Relaxed structures: amorphous SiO2/HfO2 with an oxide layer of 75% Sm and 25% Bi

Each slab has the added oxide between SiO2 below and HfO2 above. Learned potentials melted, quenched and relaxed it. DFT then relaxed only its middle, for up to 12 steps.

A slab (Bi2Hf24O108Si24Sm6), relaxed in r2SCAN:
164
Lattice="10.5 0 0 0 10.5 0 0 0 30" pbc="T T F"
O 4.816 9.271 5.465
O 5.303 1.534 5.591
O 2.946 6.941 5.688
O 7.318 10.379 5.676
O 1.127 8.597 5.779
O 5.71 4.229 5.892
Si 5.718 0.02 6.039
O 1.994 0.681 6.109
O 5.503 6.865 6.173
Si 4.252 7.87 6.181
O 0.053 6.23 6.255
O 3.381 3.003 6.439
O 7.854 5.862 6.391
Si 1.434 7.113 6.374
O 9.991 10.393 6.382
O 0.699 2.908 6.549
Si 5.011 2.874 6.473
Si 1.025 9.971 6.608
Si 8.499 0.38 6.688
O 8.59 2.023 6.666
Si 6.28 5.552 6.68
Si 2.096 2.129 6.865
Si 9.253 5.872 7.223
Si 9.8 2.844 7.396
O 3.852 8.416 7.648
O 5.594 0.103 7.662
O 9.397 4.352 7.762
O 5.571 2.79 8.018
O 1.685 7.072 7.994
O 1.512 9.627 8.138
O 8.112 10.235 8.132
O 6.005 5.307 8.281
O 2.183 1.842 8.469
O 9.069 6.907 8.487
Si 2.499 8.381 8.529
O 10.091 1.973 8.732
Si 6.66 10.375 8.844
Si 5.738 3.947 9.157
Si 1.038 2.009 9.557
O 4.15 4.217 9.604
O 6.342 8.961 9.644
O 6.85 0.977 10.003
Si 9.486 7.08 10.05
O 10.404 8.403 10.195
O 2.506 8.528 10.171
O 1.716 3.188 10.454
O 6.544 3.654 10.496
O 0.874 0.797 10.554
O 10.365 5.833 10.651
Si 3.144 3.908 10.827
O 8.13 7.366 10.911
Si 6.804 8.354 11.102
Si 1.181 8.546 11.187
Si 7.428 0.736 11.514
O 2.518 5.228 11.507
O 9.018 0.952 11.694
O 4.199 3.083 11.841
Si 5.867 3.216 11.943
Si 1 5.752 11.879
Si 0.092 0.678 11.963
O 7.199 9.705 11.969
O 5.87 7.507 12.066
O 1.326 7.311 12.203
O 0.734 9.691 12.289
O 6.526 1.785 12.363
O 6.253 4.311 13.027
O 0.585 1.652 13.131
O 0.39 4.999 13.132
Sm 6.815 6.308 13.686
Bi 2.347 0.849 14.122
O 2.231 2.718 15.109
Bi 4.752 3.472 15.13
Sm 0.452 4.136 15.11
O 4.332 1.192 15.213
O 6.638 2.399 15.298
O 9.417 2.467 15.369
O 8.35 6.458 15.437
O 5.623 5.814 15.506
O 1.276 0.206 16.081
Si 7.965 2.579 16.144
Sm 6.063 0.042 16.335
O 6.86 8.503 16.406
O 0.283 5.931 16.463
Si 9.476 6.861 16.577
O 9.84 8.437 16.804
Hf 10.214 1.17 16.872
O 8.127 1.135 16.972
Hf 6.634 6.637 17.015
O 8.06 3.879 17.073
Sm 3.037 1.41 17.164
O 4.449 3.283 17.181
O 4.218 9.795 17.231
O 0.685 2.714 17.555
O 8.494 6.615 17.936
Sm 1.249 8.862 18.057
O 10.098 0.148 18.617
O 6.017 7.743 18.716
O 6.217 5.238 18.786
Sm 8.246 8.938 18.759
O 6.282 10.404 18.848
O 6.34 2.662 18.984
O 2.873 5.076 18.975
O 2.919 7.784 19.005
O 2.702 10.489 19.005
O 2.869 2.608 19.077
Hf 7.921 3.961 19.103
Hf 4.61 3.749 19.219
Hf 1.204 3.905 19.246
O 9.862 4.709 19.186
Hf 4.499 9.151 19.189
O 10.483 7.842 19.556
O 8.433 2.322 20.182
Hf 6.422 1.196 20.399
Hf 9.69 6.337 20.474
Hf 3.012 6.426 20.477
Hf 6.281 6.566 20.476
Hf 9.917 0.968 20.551
Hf 2.793 1.201 20.57
O 0.901 2.436 20.563
O 8.018 7.57 20.554
O 4.645 2.337 20.722
O 4.628 7.679 20.833
O 4.607 5.108 20.904
O 7.913 5.065 20.897
O 1.145 5.385 20.915
O 4.572 10.361 20.896
O 8.149 10.376 20.899
O 1.105 10.396 21.053
O 2.839 1.039 22.611
O 6.335 1.035 22.613
O 9.84 1.034 22.617
O 2.841 6.288 22.619
O 6.337 6.285 22.622
O 9.836 6.284 22.622
O 2.834 3.762 22.814
O 6.335 3.761 22.813
O 9.84 3.758 22.813
O 2.835 9.013 22.817
O 6.338 9.008 22.812
O 9.837 9.009 22.808
Hf 1.087 4.873 23.106
Hf 4.586 4.875 23.107
Hf 8.089 4.874 23.104
Hf 1.086 10.125 23.098
Hf 4.588 10.123 23.099
Hf 8.086 10.124 23.099
Hf 2.836 2.286 24.199
Hf 6.335 2.287 24.197
Hf 9.837 2.288 24.2
Hf 2.836 7.538 24.203
Hf 6.338 7.536 24.204
Hf 9.837 7.541 24.201
O 1.094 0.992 24.572
O 4.588 0.992 24.571
O 8.08 0.996 24.569
O 1.085 3.433 24.632
O 4.583 3.433 24.627
O 8.088 3.435 24.624
O 1.093 6.245 24.575
O 4.587 6.242 24.581
O 8.089 6.244 24.577
O 1.083 8.686 24.626
O 4.588 8.682 24.625
O 8.088 8.686 24.625

A slab (Bi2Hf24O108Si24Sm6), relaxed in r2SCAN:
164
Lattice="10.5 0 0 0 10.5 0 0 0 29" pbc="T T F"
O 3.835 1.949 5.011
O 5.42 7.312 5.01
O 4.566 9.791 5.093
O 7.179 9.641 5.171
O 4.214 4.76 5.258
O 2.009 0.063 5.444
O 2.869 7.014 5.549
O 0.617 8.298 5.502
O 9.753 10.49 5.503
O 0.619 5.64 5.637
Si 5.799 8.831 5.576
Si 3.579 0.453 5.654
Si 4.319 6.324 5.753
O 7.817 1.751 5.86
Si 3.627 3.347 5.857
Si 8.202 0.136 5.983
O 2.006 3.444 6.035
Si 0.658 9.84 5.999
O 9.778 3.491 6.145
Si 1.352 7.005 6.097
Si 0.667 4.243 6.467
Si 8.435 2.931 6.845
O 3.978 0.544 7.232
O 5.976 8.555 7.169
O 4.425 3.103 7.253
O 7.401 4.099 7.368
O 4.625 6.351 7.356
O 0.725 9.852 7.608
O 8.092 10.269 7.578
O 1.272 7.04 7.731
Si 4.677 1.736 8.091
O 0.771 4.534 8.066
O 8.822 2.155 8.212
Si 5.634 7.336 8.182
O 6.238 1.427 8.415
Si 7.788 0.97 8.626
O 6.863 6.361 8.632
Si 7.199 4.792 8.838
Si 1.227 5.869 8.862
Si 0.954 10.03 9.209
O 3.858 1.702 9.472
O 5.483 8.297 9.501
O 2.542 9.843 9.566
O 6.083 3.949 9.677
O 2.57 5.635 9.729
O 8.482 4.836 9.839
O 0.571 0.999 9.902
O 0.106 6.318 9.915
O 10.489 8.914 9.855
O 7.445 0.006 9.975
Si 3.506 0.395 10.362
Si 6.175 9.476 10.418
O 1.881 3.292 10.48
Si 10.418 7.626 10.828
O 4.891 10.332 10.901
Si 1.297 1.925 11.065
Si 2.636 4.649 11.057
Si 5.776 4.216 11.274
Si 8.344 5.479 11.344
O 8.769 7.198 11.319
O 4.212 4.449 11.378
O 2.587 0.984 11.578
O 6.733 5.498 11.651
O 6.665 8.729 11.754
O 0.785 7.722 12.116
O 9.145 9.604 12.195
O 6.236 3.001 12.254
O 9.208 4.746 12.421
O 1.93 5.071 12.394
Si 8.072 8.399 12.43
O 0.565 2.139 12.492
Bi 8.86 1.072 13.008
Si 5.878 2.317 13.713
O 6.866 1.019 13.873
O 4.312 2.025 13.86
Sm 0.387 4.598 13.852
O 8.153 7.958 13.922
Sm 2.222 1.314 14.04
Sm 0.171 8.499 14.073
O 2.152 9.649 14.415
O 9.804 0.157 14.632
O 10.399 6.45 14.963
O 6.101 3.247 15.054
O 2.315 3.296 15.268
O 9.943 3.249 15.663
Bi 6.865 9.601 16.023
O 3.859 0.761 16.131
Hf 4.283 2.649 16.204
O 3.969 8.183 16.439
Hf 2.581 9.671 16.369
O 1.181 0.94 16.538
O 0.683 8.714 16.529
Sm 7.825 3.225 16.708
O 8.646 8.634 16.669
Hf 9.952 10.404 16.747
O 8.054 0.724 16.823
Hf 1.046 3.304 16.91
Hf 9.787 6.742 16.857
O 0.714 5.288 17.396
O 8.263 5.522 17.365
O 5.744 2.805 17.636
O 2.983 3.098 17.721
O 6.137 9.306 18.042
Hf 4.492 8.107 18.264
O 2.827 9.434 18.483
O 5.937 6.519 18.71
O 0.572 2.637 18.777
O 10.073 10.211 18.835
O 8.19 2.764 18.898
O 9.663 7.22 18.86
O 3.457 6.692 19.3
Hf 8.004 6.064 19.387
Sm 7.9 9.645 19.481
Sm 1.076 6.048 19.637
O 4.459 1.411 19.669
Hf 6.059 2.536 19.698
Hf 2.863 2.591 19.676
Hf 1.289 9.737 19.772
O 4.438 3.896 19.945
Hf 9.704 2.929 20.142
O 9.552 4.819 20.093
Hf 4.921 5.715 20.219
O 6.853 4.587 20.387
O 7.421 7.726 20.44
O 1.835 0.973 20.473
O 7.226 0.991 20.472
O 1.908 4.214 20.515
O 1.609 8.001 20.518
O 0.497 2.649 22.08
O 5.742 2.664 22.079
O 0.501 6.152 22.081
O 5.746 6.154 22.079
O 0.494 9.658 22.075
O 5.744 9.652 22.072
O 3.021 2.659 22.279
O 8.271 2.658 22.274
O 3.024 6.156 22.275
O 8.276 6.152 22.268
O 3.021 9.657 22.267
O 8.268 9.654 22.278
Hf 1.906 0.906 22.561
Hf 7.158 0.906 22.56
Hf 1.908 4.407 22.566
Hf 7.155 4.407 22.564
Hf 1.908 7.907 22.559
Hf 7.157 7.901 22.56
Hf 4.492 2.658 23.665
Hf 9.742 2.654 23.662
Hf 4.493 6.157 23.664
Hf 9.741 6.152 23.662
Hf 4.492 9.656 23.655
Hf 9.744 9.653 23.66
O 0.535 0.901 24.034
O 5.784 0.908 24.027
O 0.535 4.402 24.036
O 5.786 4.409 24.039
O 0.535 7.909 24.028
O 5.786 7.907 24.031
O 3.345 0.905 24.086
O 8.595 0.907 24.088
O 3.344 4.41 24.096
O 8.594 4.407 24.09
O 3.345 7.91 24.085
O 8.595 7.899 24.088

A slab (Bi2Hf24O108Si24Sm6), relaxed in r2SCAN:
164
Lattice="10.5 0 0 0 10.5 0 0 0 29" pbc="T T F"
O 3.696 0.195 5.105
O 1.957 2.213 5.143
O 0.95 10.071 5.192
O 6.264 9.827 5.305
O 7.103 7.134 5.479
O 8.821 9.131 5.488
Si 2.177 0.62 5.565
O 6.562 4.452 5.573
O 9.173 5.46 5.569
O 1.336 4.87 5.659
O 0.394 7.495 5.82
O 3.919 3.954 5.918
Si 7.304 8.705 5.933
Si 5.102 0.3 5.962
Si 2.313 3.588 6.009
Si 7.601 5.665 6.016
Si 10.387 9.056 5.976
O 5.554 1.892 6.081
Si 0.138 5.901 6.17
Si 5.445 3.518 6.375
O 2.238 0.575 7.174
O 4.855 10.169 7.446
O 6.982 8.707 7.547
O 10.259 9.547 7.519
O 2.057 3.175 7.557
O 7.612 5.646 7.638
O 0.058 5.784 7.784
O 5.776 3.847 7.965
Si 1.889 1.726 8.241
Si 5.565 8.991 8.311
O 4.657 7.613 8.351
O 0.335 1.472 8.637
O 2.521 6.054 8.636
Si 6.919 4.729 8.769
Si 10.296 10.442 8.847
O 7.985 3.406 9.104
Si 0.977 5.848 9.098
O 8.722 0.565 9.229
Si 3.524 7.123 9.341
O 2.866 1.609 9.515
O 2.648 8.52 9.468
Si 8.248 2.017 9.928
O 5.73 9.416 9.87
O 0.523 7.121 10.022
O 0.892 4.605 10.135
O 6.541 5.466 10.105
O 0.322 9.697 10.153
Si 1.339 8.46 10.372
O 6.855 1.826 10.799
O 4.022 6.593 10.755
O 9.47 2.292 10.977
Si 2.923 1.93 11.097
O 2.903 3.527 11.42
Si 5.764 9.04 11.431
O 4.325 1.344 11.643
Si 1.569 4.44 11.603
O 1.464 1.409 11.699
O 6.63 7.77 11.893
O 1.796 8.718 11.882
Si 5.931 1.353 12.037
Bi 5.592 5.869 11.985
Si 0.04 2.157 12.146
O 4.34 8.852 12.184
O 6.385 10.285 12.292
O 1.949 5.752 12.399
O 0.481 3.68 12.572
Si 2.995 8.847 13.037
O 0.099 7.441 13.316
Sm 0.136 9.735 13.286
O 9.954 1.445 13.434
O 6.132 2.146 13.394
Si 1.406 6.566 13.703
O 2.543 10.188 13.763
O 2.71 7.547 13.983
O 8.572 9.169 14.021
O 5.732 6.965 14.283
Hf 6.583 8.769 14.321
O 5.811 4.404 14.606
Si 6.108 2.841 14.908
O 0.857 5.687 14.938
Sm 9.941 3.845 15.108
O 5.212 9.859 15.06
O 8.3 5.468 15.311
Sm 9.475 7.387 15.336
O 7.628 2.658 15.531
O 0.504 9.398 15.547
Sm 3.426 0.471 15.746
O 4.806 2.319 15.77
Hf 6.452 5.855 15.84
Bi 9.62 0.546 16.008
O 0.733 2.15 15.952
O 7.389 7.939 16.01
O 9.936 4.165 17.391
O 6.037 4.381 17.446
O 9.362 9.538 17.65
O 3.022 9.568 17.562
O 2.811 1.635 17.738
O 9.536 6.946 17.692
O 2.702 4.138 17.759
O 6.046 6.86 17.779
Sm 1.046 8.287 17.839
O 9.783 1.557 17.945
Sm 7.898 2.955 17.917
O 2.895 6.925 17.872
O 6.114 9.409 17.94
O 6.047 1.658 17.962
Hf 1.036 2.927 18.028
Hf 4.457 2.992 18.03
Hf 7.802 8.267 18.175
Hf 4.449 8.26 18.32
Hf 2.673 5.545 19.325
Hf 9.743 5.62 19.269
Hf 6.163 0.347 19.437
Hf 2.716 0.386 19.385
O 7.971 4.568 19.425
Hf 6.178 5.556 19.378
O 0.955 9.794 19.415
Hf 9.608 0.258 19.469
O 0.887 4.441 19.48
O 4.49 4.425 19.532
O 7.911 9.65 19.694
O 1.061 1.797 19.789
O 4.364 1.766 19.819
O 0.914 6.937 19.757
O 7.867 7.021 19.786
O 4.367 9.679 19.76
O 7.944 1.658 19.852
O 4.499 6.962 19.878
O 2.681 0.585 21.491
O 6.186 0.585 21.492
O 9.684 0.585 21.493
O 2.689 5.836 21.492
O 6.19 5.835 21.488
O 9.686 5.834 21.491
O 2.69 3.113 21.692
O 6.191 3.114 21.689
O 9.689 3.113 21.69
O 2.689 8.364 21.686
O 6.187 8.363 21.683
O 9.689 8.363 21.686
Hf 0.938 2.001 21.977
Hf 4.441 2.003 21.976
Hf 7.939 2.001 21.978
Hf 0.939 7.252 21.973
Hf 4.438 7.251 21.971
Hf 7.938 7.251 21.971
Hf 2.69 4.587 23.078
Hf 6.191 4.59 23.076
Hf 9.689 4.587 23.078
Hf 2.687 9.838 23.076
Hf 6.187 9.836 23.075
Hf 9.687 9.837 23.076
O 4.435 0.634 23.448
O 0.94 5.882 23.446
O 4.441 5.883 23.445
O 7.938 5.886 23.449
O 0.936 0.633 23.45
O 7.937 0.634 23.453
O 0.938 3.441 23.506
O 4.442 3.443 23.503
O 7.94 3.444 23.503
O 0.937 8.692 23.498
O 4.438 8.691 23.499
O 7.936 8.693 23.495

A slab (Bi2Hf24O108Si24Sm6), relaxed in r2SCAN:
164
Lattice="10.5 0 0 0 10.5 0 0 0 30" pbc="T T F"
O 6.327 1.685 5.537
O 8.274 3.358 5.456
O 5.627 4.313 5.771
O 10.084 5.055 5.865
O 4.597 10.316 5.897
O 1.891 0.118 5.996
Si 6.782 3.162 6.028
O 0.167 2.249 6.17
Si 9.652 3.538 6.312
O 1.067 7.062 6.318
O 9.02 7.674 6.337
O 9.786 10.264 6.297
O 7.184 9.766 6.399
Si 5.993 0.391 6.465
O 3.271 8.268 6.537
O 3.303 5.57 6.612
Si 3.222 9.884 6.618
Si 0.534 0.724 6.7
Si 10.114 6.482 6.675
Si 8.67 9.215 6.828
Si 4.653 4.762 7.037
Si 2.508 6.942 7.029
O 6.888 3.154 7.656
O 4.352 3.371 7.874
O 9.363 3.619 7.895
O 5.704 0.952 7.989
O 5.41 5.811 8.003
O 3.261 10.345 8.169
O 0.81 0.624 8.329
O 9.987 6.098 8.267
O 8.748 9.251 8.449
Si 5.638 2.513 8.462
O 2.224 7.022 8.622
Si 9.175 4.836 8.934
O 6.569 7.898 8.947
Si 2.168 0.381 9.219
O 7.698 5.417 9.198
Si 6.348 6.304 9.203
O 1.56 4.529 9.57
Si 7.821 8.693 9.645
O 2.594 1.92 9.668
Si 1.731 6.168 9.899
O 5.905 2.699 10.063
Si 1.838 3.127 10.421
O 9.559 4.472 10.448
O 2.184 9.914 10.494
O 5.621 6.073 10.623
O 0.525 6.96 10.613
O 8.52 7.568 10.612
O 7.375 9.891 10.614
O 0.438 2.405 10.932
O 2.889 6.171 11.025
O 4.806 9.263 11.243
O 8.226 2.421 11.486
Si 6.612 2.75 11.538
Si 9.635 3.226 11.457
Si 9.832 7.487 11.58
O 2.688 3.643 11.718
Si 3.322 9.708 11.684
O 6.517 4.238 12.222
Si 5.785 5.721 12.184
O 3.372 0.744 12.34
Si 2.909 5.159 12.273
O 9.931 8.884 12.336
Bi 6.504 9.324 12.407
O 5.91 1.595 12.486
O 9.672 6.328 12.736
O 2.647 8.738 12.744
O 10.066 3.758 12.937
O 4.353 5.4 12.945
O 6.324 7.038 12.985
O 1.68 5.466 13.324
Si 4.508 1.292 13.398
Si 0.035 5.211 13.509
Sm 0.978 9.9 13.546
O 4.129 2.628 14.168
O 4.795 0.038 14.411
O 1.735 1.048 14.937
O 10.409 5.26 15.1
O 1.695 8.873 15.275
O 6.762 5.34 15.428
Sm 5.475 7.082 15.368
Bi 1.827 2.943 15.666
Sm 5.26 3.742 15.765
O 3.887 5.529 15.833
Sm 1.92 6.771 15.892
Sm 3.231 10.266 16.125
Sm 8.646 5.864 16.491
O 7.169 7.76 16.736
O 3.774 8.123 16.703
O 6.983 2.726 16.767
O 10.414 7.331 16.804
O 3.459 2.215 17.015
O 0.319 2.444 17.023
O 1.985 6.653 18.366
O 5.294 4.182 18.494
O 8.864 4.274 18.458
O 1.881 9.28 18.492
Hf 7.106 2.99 18.615
O 5.401 6.837 18.579
O 8.731 6.812 18.637
Hf 0.089 7.897 18.622
O 8.971 9.316 18.589
O 5.28 9.41 18.551
Hf 3.661 7.894 18.722
Hf 7.083 8.091 18.676
O 1.882 3.785 18.806
Hf 3.77 2.846 18.93
Hf 10.411 2.859 18.853
O 8.569 1.746 19.251
O 5.66 1.753 19.323
O 0.391 1.162 19.85
O 3.342 1.149 19.91
Hf 5.213 0.035 20.149
Hf 9.031 0.023 20.119
Hf 1.878 5.375 20.095
Hf 5.401 5.503 20.149
Hf 8.803 5.499 20.194
O 0.168 6.522 20.185
Hf 1.845 10.35 20.176
O 3.589 6.511 20.325
O 7.077 6.711 20.424
O 7.115 9.637 20.495
O 0.017 4.04 20.621
O 3.696 4.012 20.644
O 7.12 4.122 20.56
O 0.122 9.222 20.641
O 3.618 9.185 20.598
O 1.863 5.207 22.279
O 5.365 5.212 22.281
O 8.856 5.212 22.281
O 1.863 10.456 22.274
O 5.364 10.46 22.276
O 8.855 10.461 22.276
O 1.867 2.681 22.47
O 5.368 2.683 22.476
O 8.866 2.685 22.474
O 1.866 7.93 22.472
O 5.366 7.933 22.476
O 8.865 7.933 22.474
Hf 0.117 3.796 22.762
Hf 3.616 3.797 22.761
Hf 7.116 3.801 22.765
Hf 0.116 9.045 22.758
Hf 3.618 9.046 22.759
Hf 7.115 9.05 22.762
Hf 1.866 1.209 23.857
Hf 5.367 1.21 23.861
Hf 8.865 1.211 23.86
Hf 1.866 6.46 23.862
Hf 5.367 6.461 23.866
Hf 8.864 6.462 23.865
O 0.115 5.166 24.233
O 3.616 5.165 24.235
O 7.114 5.168 24.243
O 0.113 10.415 24.227
O 3.615 10.415 24.23
O 7.114 10.417 24.238
O 0.117 2.356 24.287
O 3.615 2.356 24.288
O 7.117 2.358 24.288
O 0.117 7.608 24.288
O 3.615 7.608 24.289
O 7.117 7.609 24.29

A slab (Bi2Hf24O108Si24Sm6), relaxed in r2SCAN:
164
Lattice="10.5 0 0 0 10.5 0 0 0 30" pbc="T T F"
O 10.432 10.447 5.34
O 2.629 0.649 5.441
O 0.204 5.222 5.438
O 7.85 9.579 5.463
O 0.784 2.546 5.619
O 2.8 4.302 5.558
O 8.093 5.905 5.629
O 5.471 4.987 5.67
O 6.049 7.687 5.822
O 9.876 7.841 5.792
O 5.212 10.276 5.837
Si 1.084 0.961 5.922
Si 1.238 4.073 6.019
Si 9.383 9.387 6.033
Si 6.55 6.152 6.136
Si 9.622 6.257 6.139
O 4.524 2.376 6.153
Si 6.425 9.243 6.221
Si 4.026 0.804 6.309
Si 4.257 4.004 6.253
O 1.032 0.646 7.509
O 1.184 4.244 7.631
O 9.28 9.691 7.638
O 6.723 6.075 7.731
O 3.598 0.367 7.843
O 4.113 4.438 7.81
O 9.85 6.064 7.757
O 6.734 9.429 7.823
Si 2.177 0.593 8.632
Si 8.024 10.09 8.587
O 7.815 1.216 8.677
Si 0.467 5.274 8.651
O 5.628 2.714 8.957
Si 4.691 3.999 9.243
O 1.639 6.164 9.346
Si 6.617 6.254 9.342
O 1.969 1.969 9.435
Si 6.931 2.102 9.685
O 2.302 9.858 9.696
O 10.211 4.508 9.851
O 5.59 5.146 9.906
O 8.056 5.96 10.014
O 6.039 7.62 9.992
O 7.87 3.322 10.071
O 8.111 9.614 10.126
O 3.536 3.797 10.351
Si 8.74 4.578 10.52
O 0.013 10.272 10.524
Si 2.706 2.471 10.791
Si 2.067 6.705 10.806
O 6.414 1.224 10.934
O 3.6 7.214 10.863
Si 1.368 9.561 10.977
O 3.79 1.308 11.098
O 1.129 7.972 11.136
Si 5.045 7.882 11.232
Si 9.122 10.059 11.319
O 5.039 9.501 11.505
Si 5.108 0.657 11.707
O 1.738 2.705 12.012
O 1.758 5.654 12.013
O 8.833 4.494 12.114
O 9.007 0.803 12.273
O 9.186 8.718 12.255
O 1.731 10.033 12.478
O 5.476 7.352 12.709
O 5.242 0.843 13.291
Sm 0.306 1.743 13.263
O 10.029 6.501 13.431
Si 1.047 5.729 13.465
Si 9.405 8.004 13.658
Bi 4.887 5.466 13.999
Sm 6.087 9.35 13.953
O 0.491 4.317 14.069
Hf 8.844 4.606 14.052
O 8.72 2.673 14.354
O 6.938 5.234 14.432
O 7.986 7.803 14.363
O 1.867 6.669 14.479
Sm 2.052 9.192 14.488
O 10.274 8.801 14.808
O 7.583 0.262 14.977
O 4.147 9.185 15.038
O 1.71 0.914 15.084
Si 8.249 1.639 15.512
Bi 3.94 1.776 15.544
O 4.256 4.11 15.712
O 5.151 6.608 15.806
O 9.707 0.94 15.916
O 8.972 5.23 16.054
Hf 7.345 6.608 16.099
O 6.689 8.626 16.226
Hf 8.645 9.446 16.311
O 5.28 0.518 16.702
O 7.505 2.354 16.749
Sm 0.517 6.413 16.722
Hf 0.784 1.639 17.018
O 2.816 7.22 16.955
Hf 4.696 8.674 16.953
O 8.967 7.638 17.087
Hf 3.903 5.405 17.247
O 2.789 1.882 17.355
O 2.013 4.779 17.563
O 6.89 6.047 17.922
O 3.198 9.564 17.883
O 8.233 10.411 17.901
O 10.416 3.067 18.111
Hf 6.47 0.751 18.26
Sm 8.315 4.146 18.26
O 0.861 0.41 18.401
O 0.743 7.867 18.404
O 4.555 7.099 18.608
O 5.84 9.273 18.631
O 4.638 4.31 18.735
O 10.101 5.438 18.975
Hf 2.577 7.789 19.031
Hf 2.755 0.619 19.125
O 6.927 2.604 19.333
Hf 1.181 4.244 19.347
O 4.712 1.267 19.394
Hf 6.391 7.47 19.512
Sm 9.633 7.508 19.882
O 2.327 2.515 20.042
O 2.196 5.943 20.007
Hf 5.189 3.101 20.069
O 7.809 8.852 20.172
O 2.337 9.402 20.2
O 7.787 6.079 20.334
O 5.874 7.641 21.485
O 0.8 4.186 21.612
O 5.945 4.212 21.665
O 0.683 7.534 21.711
O 0.847 0.544 21.848
O 3.284 7.612 21.826
O 6.096 0.646 21.883
O 3.362 4.15 21.885
O 3.301 0.494 21.971
Hf 2.461 2.357 22.113
Hf 2.255 5.812 22.132
Hf 7.288 9.307 22.119
O 8.556 3.85 22.175
Hf 2.173 9.308 22.196
Hf 7.497 5.677 22.302
O 8.532 7.702 22.346
O 8.607 0.218 22.771
Hf 4.771 7.585 23.24
Hf 7.409 2.155 23.261
Hf 10.135 4.036 23.359
Hf 4.891 4.286 23.394
Hf 10.193 7.377 23.397
Hf 4.823 0.399 23.493
Hf 10.368 0.699 23.492
O 1.132 2.361 23.639
O 4.048 2.362 23.563
O 0.941 5.788 23.701
O 3.628 5.903 23.73
O 6.12 6.114 23.677
O 6.066 9.121 23.689
O 9.001 5.728 23.82
O 3.517 9.245 23.802
O 0.54 9.273 23.845
O 9.219 2.308 24.201
O 6.58 3.641 24.181
O 6.349 1.089 24.501

A slab (Bi2Hf24O108Si24Sm6), relaxed in r2SCAN:
164
Lattice="10.5 0 0 0 10.5 0 0 0 29" pbc="T T F"
O 8.019 7.15 5.104
O 6.321 9.27 5.209
O 5.318 6.712 5.356
O 4.869 4.063 5.497
O 8.17 0.663 5.559
O 5.598 1.404 5.731
Si 6.573 7.713 5.682
O 0.346 6.641 5.751
O 3.066 2.214 5.909
Si 6.651 0.181 5.996
O 2.818 5.676 6.003
O 0.367 1.914 6.147
Si 4.449 5.534 6.097
Si 9.285 6.987 6.143
Si 4.62 2.615 6.229
O 8.524 3.012 6.328
Si 9.27 1.555 6.424
O 1.88 10.378 6.474
Si 1.857 1.486 6.706
Si 1.638 6.504 6.753
O 9.398 8.479 6.795
O 8.886 5.684 7.025
O 2.342 7.92 7.073
O 6.735 7.722 7.302
Si 8.494 4.187 7.441
O 6.513 10.289 7.594
O 9.37 0.597 7.748
O 4.791 5.529 7.692
Si 1.972 9.331 7.708
O 4.869 2.918 7.831
O 7.057 4.287 8.142
Si 9.541 9.507 8.051
O 1.124 5.967 8.22
O 2.27 1.735 8.294
Si 6.81 8.898 8.412
O 9.59 3.572 8.469
Si 5.484 4.293 8.486
O 0.569 9.319 8.544
O 3.149 9.835 8.7
O 8.346 8.998 9.044
Si 3.033 0.81 9.397
O 5.899 9.032 9.724
O 4.582 1.012 9.833
Si 0.864 5.758 9.816
O 5.247 4.416 10.044
Si 9.678 3.483 10.084
O 10.175 6.778 10.133
O 0.631 4.199 10.25
O 9.741 1.893 10.463
Si 5.393 10.332 10.615
O 2.189 0.942 10.774
O 8.561 4.165 10.989
O 2.054 6.023 10.984
O 6.655 0.667 11.268
O 4.514 9.596 11.73
Si 9.69 1.095 11.843
Sm 9.566 7.898 11.843
O 9.709 10.028 11.761
Bi 4.63 4.517 11.993
Si 2.172 1.086 12.378
Si 1.399 6.131 12.498
Si 6.781 1.543 12.649
O 5.924 6.093 12.575
O 0.578 1.583 12.685
O 6.283 3.126 12.723
O 10.373 5.716 12.736
O 1.37 7.787 12.704
O 8.456 1.597 12.85
Sm 8.07 4.89 12.99
O 3.199 2.115 13.059
Bi 5.591 8.381 13.145
O 2.279 10.186 13.141
O 2.434 5.481 13.551
O 5.851 0.795 13.744
O 8.351 7.325 13.773
Si 2.254 8.714 13.773
O 3.729 8.06 14.028
Hf 4.486 2.063 14.764
Sm 10.454 2.412 14.766
O 8.674 3.632 14.811
O 4.129 4.153 14.929
Si 2.611 4.806 15.045
O 1.391 8.766 15.102
O 7.129 5.591 15.334
Si 7.729 7.128 15.264
O 1.48 3.776 15.387
O 6.367 7.985 15.468
O 6.108 2.263 15.945
O 3.3 1.269 16.064
O 2.754 5.976 16.193
O 9.936 0.974 16.273
Sm 5.061 6.191 16.302
Sm 10.254 9.232 16.335
Hf 7.399 3.761 16.375
O 8.842 7.361 16.447
O 5.716 4.354 17.456
O 8.104 2.518 17.824
O 8.238 5.036 17.855
O 0.784 7.696 17.87
Hf 2.74 1.038 18.033
O 0.693 5.12 18.024
O 4.315 10.129 18.023
O 0.903 10.294 17.987
O 8.13 10.331 18.021
Sm 6.059 1.254 18.096
Hf 2.343 6.36 18.247
Hf 9.618 6.404 18.244
Hf 9.712 1.26 18.364
O 1.106 2.305 18.405
O 4.308 6.242 18.369
O 3.91 2.481 18.631
O 6.243 8.069 19.119
Hf 4.76 4.287 19.302
O 9.433 7.97 19.498
Hf 0.752 3.862 19.614
Hf 7.869 3.914 19.59
O 2.676 7.928 19.571
Hf 4.535 8.971 19.594
Hf 0.941 9.101 19.591
Hf 7.792 9.177 19.6
O 6.233 2.802 19.694
O 9.568 2.729 19.845
O 2.61 4.952 19.836
O 9.782 0.001 20.041
O 9.684 5.295 20.046
O 2.579 10.499 19.99
O 6.337 5.292 20.099
O 6.131 10.435 20.07
O 0.941 4.081 21.689
O 4.436 4.083 21.691
O 7.946 4.085 21.691
O 0.936 9.333 21.684
O 4.446 9.334 21.685
O 7.941 9.335 21.684
O 0.945 1.361 21.872
O 4.439 1.362 21.877
O 7.942 1.361 21.877
O 0.942 6.607 21.882
O 4.441 6.609 21.879
O 7.939 6.61 21.88
Hf 2.691 0.243 22.163
Hf 6.191 0.244 22.165
Hf 9.693 0.242 22.164
Hf 2.691 5.49 22.174
Hf 6.19 5.493 22.171
Hf 9.69 5.491 22.174
Hf 0.944 2.825 23.27
Hf 4.44 2.826 23.272
Hf 7.944 2.826 23.27
Hf 0.941 8.077 23.268
Hf 4.442 8.078 23.268
Hf 7.941 8.081 23.269
O 2.687 4.117 23.648
O 6.191 4.12 23.642
O 9.695 4.119 23.648
O 2.689 9.367 23.631
O 6.193 9.373 23.64
O 9.69 9.371 23.639
O 2.691 1.673 23.697
O 6.191 1.679 23.693
O 9.695 1.677 23.691
O 2.693 6.927 23.7
O 6.189 6.93 23.697
O 9.689 6.929 23.697
